Relaxed crystal structures

SmVO4 (P21/c), relaxed in r2SCAN+U:
{"group": "P2_1/n", "cell": {"a": 6.856, "b": 7.105, "c": 6.611, "beta": 105.12}, "sites": [["Sm", "4e", 0.2757, 0.1513, 0.0958], ["V", "4e", 0.2988, 0.1624, 0.6158], ["O", "4e", 0.2503, 0.9947, 0.4197], ["O", "4e", 0.3902, 0.3508, 0.5105], ["O", "4e", 0.4807, 0.1022, 0.8333], ["O", "4e", 0.1095, 0.2174, 0.7296]]}

PbHfV2O8 (I-4), relaxed in r2SCAN+U:
{"group": "I-4", "cell": {"a": 5.002, "c": 11.405}, "sites": [["V", "2a", 0, 0, 0], ["V", "2c", 0, 0.5, 0.25], ["Hf", "2b", 0, 0, 0.5], ["Pb", "2d", 0, 0.5, 0.75], ["O", "8g", 0.2597, 0.1706, 0.0668], ["O", "8g", 0.7469, 0.3775, 0.1619]]}

La2VO5 (Pnma), relaxed in r2SCAN+U:
{"group": "Pnma", "cell": {"a": 10.995, "b": 3.957, "c": 11.307}, "sites": [["La", "4c", 0.0987, 0.25, 0.2187], ["La", "4c", 0.1371, 0.25, 0.5608], ["V", "4c", 0.1907, 0.25, 0.873], ["O", "4c", 0.4911, 0.25, 0.1013], ["O", "4c", 0.2275, 0.25, 0.0321], ["O", "4c", 0.2834, 0.25, 0.732], ["O", "4c", 0.5429, 0.25, 0.6753], ["O", "4c", 0.264, 0.25, 0.376]]}

CmVO4 (P21/c), relaxed in r2SCAN+U:
{"group": "P2_1/n", "cell": {"a": 6.897, "b": 7.152, "c": 6.649, "beta": 105.07}, "sites": [["Cm", "4e", 0.276, 0.1512, 0.096], ["V", "4e", 0.2991, 0.1622, 0.6156], ["O", "4e", 0.251, 0.9953, 0.4213], ["O", "4e", 0.3895, 0.3503, 0.5109], ["O", "4e", 0.48, 0.1014, 0.8319], ["O", "4e", 0.1096, 0.2161, 0.7276]]}

CmVO4 (P21/c), relaxed in r2SCAN:
{"group": "P2_1/n", "cell": {"a": 6.897, "b": 7.153, "c": 6.644, "beta": 105.04}, "sites": [["Cm", "4e", 0.2759, 0.1515, 0.096], ["V", "4e", 0.2992, 0.1623, 0.6155], ["O", "4e", 0.2504, 0.9955, 0.4212], ["O", "4e", 0.3893, 0.3503, 0.5106], ["O", "4e", 0.4801, 0.1012, 0.8315], ["O", "4e", 0.1097, 0.2164, 0.7274]]}

ThHfV2O9 (Cmc21), relaxed in r2SCAN+U:
{"group": "Cmc2_1", "cell": {"a": 7.084, "b": 9.352, "c": 12.719}, "sites": [["Hf", "4a", 0, 0.953, 0.049], ["Th", "4a", 0, 0.5452, 0.9355], ["V", "4a", 0, 0.1321, 0.8398], ["V", "4a", 0, 0.341, 0.1383], ["O", "8b", 0.1736, 0.0465, 0.9135], ["O", "8b", 0.1891, 0.4297, 0.0798], ["O", "4a", 0, 0.906, 0.2101], ["O", "4a", 0, 0.6416, 0.77], ["O", "4a", 0, 0.1686, 0.103], ["O", "4a", 0, 0.3087, 0.8598], ["O", "4a", 0, 0.7596, -0.0023]]}

HgHfV2O8 (I-4), relaxed in r2SCAN+U:
{"group": "I-4", "cell": {"a": 4.922, "c": 11.143}, "sites": [["V", "2a", 0, 0, 0], ["V", "2c", 0, 0.5, 0.25], ["Hf", "2b", 0, 0, 0.5], ["Hg", "2d", 0, 0.5, 0.75], ["O", "8g", 0.2604, 0.1716, 0.0714], ["O", "8g", 0.7459, 0.36, 0.1624]]}

HgHfV2O8 (P-1), relaxed in r2SCAN+U:
{"group": "P-1", "cell": {"a": 4.943, "b": 9.828, "c": 6.614, "alpha": 112.38, "beta": 112.39, "gamma": 89.72}, "sites": [["Hf", "2i", 0.8761, 0.8111, 0.7514], ["Hg", "2i", 0.8744, 0.3133, 0.752], ["V", "2i", 0.3674, 0.0652, 0.7574], ["V", "2i", 0.3783, 0.5614, 0.7398], ["O", "2i", 0.7017, 0.1773, 0.9378], ["O", "2i", 0.1583, 0.0267, 0.9012], ["O", "2i", 0.4715, 0.8989, 0.6268], ["O", "2i", 0.1584, 0.1433, 0.568], ["O", "2i", 0.7203, 0.6843, 0.8944], ["O", "2i", 0.2325, 0.5273, 0.9088], ["O", "2i", 0.4326, 0.388, 0.5613], ["O", "2i", 0.1267, 0.6582, 0.606]]}

PbHfV2O8 (P-1), relaxed in r2SCAN+U:
{"group": "P-1", "cell": {"a": 5.015, "b": 9.854, "c": 6.883, "alpha": 111.83, "beta": 112.45, "gamma": 90.31}, "sites": [["Hf", "2i", 0.8773, 0.8085, 0.7426], ["Pb", "2i", 0.8754, 0.3068, 0.752], ["V", "2i", 0.3746, 0.0652, 0.7709], ["V", "2i", 0.3708, 0.5628, 0.7263], ["O", "2i", 0.6987, 0.1753, 0.9704], ["O", "2i", 0.1301, 0.0283, 0.8802], ["O", "2i", 0.4821, 0.9009, 0.6551], ["O", "2i", 0.2021, 0.1434, 0.5793], ["O", "2i", 0.7135, 0.6812, 0.8732], ["O", "2i", 0.2372, 0.5279, 0.8941], ["O", "2i", 0.4244, 0.3918, 0.559], ["O", "2i", 0.1213, 0.6588, 0.5961]]}

PbHfV2O8 (P21/c), relaxed in r2SCAN+U:
{"group": "P2_1/n", "cell": {"a": 9.881, "b": 11.719, "c": 4.999, "beta": 89.41}, "sites": [["Hf", "4e", 0.8842, 0.8769, 0.0121], ["Pb", "4e", 0.3804, 0.8784, 0.9905], ["V", "4e", 0.1261, 0.8858, 0.485], ["V", "4e", 0.6369, 0.8569, 0.5172], ["O", "4e", 0.186, 0.9807, 0.7107], ["O", "4e", 0.0614, 0.9563, 0.1981], ["O", "4e", 0.9938, 0.8228, 0.6601], ["O", "4e", 0.2609, 0.8035, 0.3851], ["O", "4e", 0.7094, 0.9233, 0.7975], ["O", "4e", 0.5535, 0.9404, 0.3092], ["O", "4e", 0.5164, 0.7602, 0.6366], ["O", "4e", 0.7674, 0.8002, 0.3278]]}

PbHfV2O8 (P-1), relaxed in r2SCAN:
{"group": "P-1", "cell": {"a": 5.045, "b": 19.79, "c": 7.256, "alpha": 118.25, "beta": 110.6, "gamma": 87.52}, "sites": [["Hf", "2i", 0.8751, 0.9035, 0.7917], ["Pb", "2i", 0.8632, 0.1489, 0.7213], ["Pb", "2i", 0.8661, 0.4028, 0.7461], ["Hf", "2i", 0.8516, 0.6563, 0.7865], ["V", "2i", 0.3922, 0.0414, 0.8136], ["V", "2i", 0.4039, 0.2761, 0.7542], ["V", "2i", 0.3685, 0.5313, 0.725], ["V", "2i", 0.3434, 0.7902, 0.7869], ["O", "2i", 0.7379, 0.1039, 0.9623], ["O", "2i", 0.1317, 0.0009, 0.8772], ["O", "2i", 0.5196, 0.9554, 0.6915], ["O", "2i", 0.2202, 0.0613, 0.6126], ["O", "2i", 0.7618, 0.3168, 0.8977], ["O", "2i", 0.2637, 0.2615, 0.9239], ["O", "2i", 0.3948, 0.1848, 0.5358], ["O", "2i", 0.2259, 0.3293, 0.6459], ["O", "2i", 0.714, 0.5842, 0.8893], ["O", "2i", 0.2411, 0.5135, 0.8812], ["O", "2i", 0.4007, 0.4401, 0.5205], ["O", "2i", 0.145, 0.5898, 0.6467], ["O", "2i", 0.6817, 0.8609, 0.9353], ["O", "2i", 0.1082, 0.7514, 0.8533], ["O", "2i", 0.4913, 0.7109, 0.6541], ["O", "2i", 0.1377, 0.8228, 0.6139]]}

SrHfV2O8 (P-1), relaxed in r2SCAN:
{"group": "P-1", "cell": {"a": 5.046, "b": 19.707, "c": 7.124, "alpha": 117.5, "beta": 111.13, "gamma": 87.62}, "sites": [["Hf", "2i", 0.8723, 0.9041, 0.7878], ["Sr", "2i", 0.8648, 0.1508, 0.7248], ["Sr", "2i", 0.8556, 0.4032, 0.7398], ["Hf", "2i", 0.8501, 0.6565, 0.782], ["V", "2i", 0.3903, 0.0417, 0.8089], ["V", "2i", 0.4059, 0.2767, 0.7548], ["V", "2i", 0.3663, 0.5319, 0.7289], ["V", "2i", 0.3439, 0.7903, 0.7838], ["O", "2i", 0.7359, 0.1029, 0.9592], ["O", "2i", 0.1334, 0.002, 0.8789], ["O", "2i", 0.5094, 0.955, 0.6814], ["O", "2i", 0.2129, 0.0635, 0.6076], ["O", "2i", 0.7657, 0.3167, 0.8993], ["O", "2i", 0.2688, 0.2632, 0.93], ["O", "2i", 0.3979, 0.1852, 0.5385], ["O", "2i", 0.2306, 0.3296, 0.6408], ["O", "2i", 0.7123, 0.5838, 0.8888], ["O", "2i", 0.2371, 0.5166, 0.8908], ["O", "2i", 0.4057, 0.4405, 0.5301], ["O", "2i", 0.1423, 0.5892, 0.6384], ["O", "2i", 0.6838, 0.8602, 0.9362], ["O", "2i", 0.1065, 0.7527, 0.8525], ["O", "2i", 0.4825, 0.7105, 0.646], ["O", "2i", 0.1373, 0.8247, 0.6098]]}

SrHfV2O8 (P-1), relaxed in r2SCAN+U:
{"group": "P-1", "cell": {"a": 5.048, "b": 19.714, "c": 7.12, "alpha": 117.5, "beta": 111.17, "gamma": 87.59}, "sites": [["Hf", "2i", 0.8717, 0.9042, 0.7874], ["Sr", "2i", 0.8651, 0.1509, 0.7249], ["Sr", "2i", 0.8563, 0.4032, 0.74], ["Hf", "2i", 0.8494, 0.6566, 0.7816], ["V", "2i", 0.39, 0.0418, 0.8089], ["V", "2i", 0.4061, 0.2768, 0.7548], ["V", "2i", 0.3658, 0.5319, 0.7288], ["V", "2i", 0.3433, 0.7904, 0.7839], ["O", "2i", 0.7359, 0.103, 0.9593], ["O", "2i", 0.1336, 0.002, 0.8789], ["O", "2i", 0.5092, 0.955, 0.6812], ["O", "2i", 0.2124, 0.0636, 0.6073], ["O", "2i", 0.766, 0.3168, 0.8995], ["O", "2i", 0.269, 0.263, 0.9299], ["O", "2i", 0.3987, 0.1852, 0.5386], ["O", "2i", 0.2304, 0.3296, 0.6403], ["O", "2i", 0.7113, 0.5842, 0.8891], ["O", "2i", 0.2367, 0.5165, 0.8909], ["O", "2i", 0.4069, 0.4405, 0.5304], ["O", "2i", 0.1409, 0.589, 0.6377], ["O", "2i", 0.6834, 0.8604, 0.936], ["O", "2i", 0.1061, 0.7527, 0.8525], ["O", "2i", 0.4819, 0.7105, 0.6458], ["O", "2i", 0.1363, 0.8247, 0.6094]]}

CmVO4 (I41/amd), relaxed in r2SCAN+U:
{"group": "I4_1/amd", "origin": 2, "cell": {"a": 7.301, "c": 6.419}, "sites": [["Cm", "4a", 0, 0.75, 0.125], ["V", "4b", 0, 0.25, 0.375], ["O", "16h", 0, 0.0689, 0.2057]]}

CmVO4 (I41/a), relaxed in r2SCAN+U:
{"group": "I4_1/a", "origin": 1, "cell": {"a": 5.12, "c": 11.564}, "sites": [["V", "4a", 0, 0, 0], ["Cm", "4b", 0, 0, 0.5], ["O", "16f", 0.2498, 0.1374, 0.0791]]}

SrHfV2O8 (P21/c), relaxed in r2SCAN+U:
{"group": "P2_1/n", "cell": {"a": 9.853, "b": 11.502, "c": 5.015, "beta": 89.71}, "sites": [["Hf", "4e", 0.8802, 0.8751, 0.0081], ["Sr", "4e", 0.3751, 0.8774, 0.9875], ["V", "4e", 0.1239, 0.8827, 0.487], ["V", "4e", 0.6323, 0.8659, 0.5095], ["O", "4e", 0.1858, 0.9772, 0.7157], ["O", "4e", 0.06, 0.953, 0.1978], ["O", "4e", 0.9898, 0.8198, 0.6573], ["O", "4e", 0.2567, 0.797, 0.3897], ["O", "4e", 0.7086, 0.9305, 0.7906], ["O", "4e", 0.5531, 0.9505, 0.2919], ["O", "4e", 0.5102, 0.7695, 0.6302], ["O", "4e", 0.7616, 0.8029, 0.3299]]}

SrHfV2O8 (C2/c), relaxed in r2SCAN+U:
{"group": "I2/a", "cell": {"a": 14.668, "b": 5.707, "c": 8.697, "beta": 91.55}, "sites": [["Hf", "4a", 0, 0, 0], ["Sr", "4e", 0.25, 0.0753, 0], ["V", "8f", 0.1126, -0.0175, 0.3694], ["O", "8f", 0.0294, 0.9757, 0.2306], ["O", "8f", 0.2134, 0.0304, 0.2962], ["O", "8f", 0.092, 0.222, 0.4895], ["O", "8f", 0.1135, 0.7119, 0.465]]}
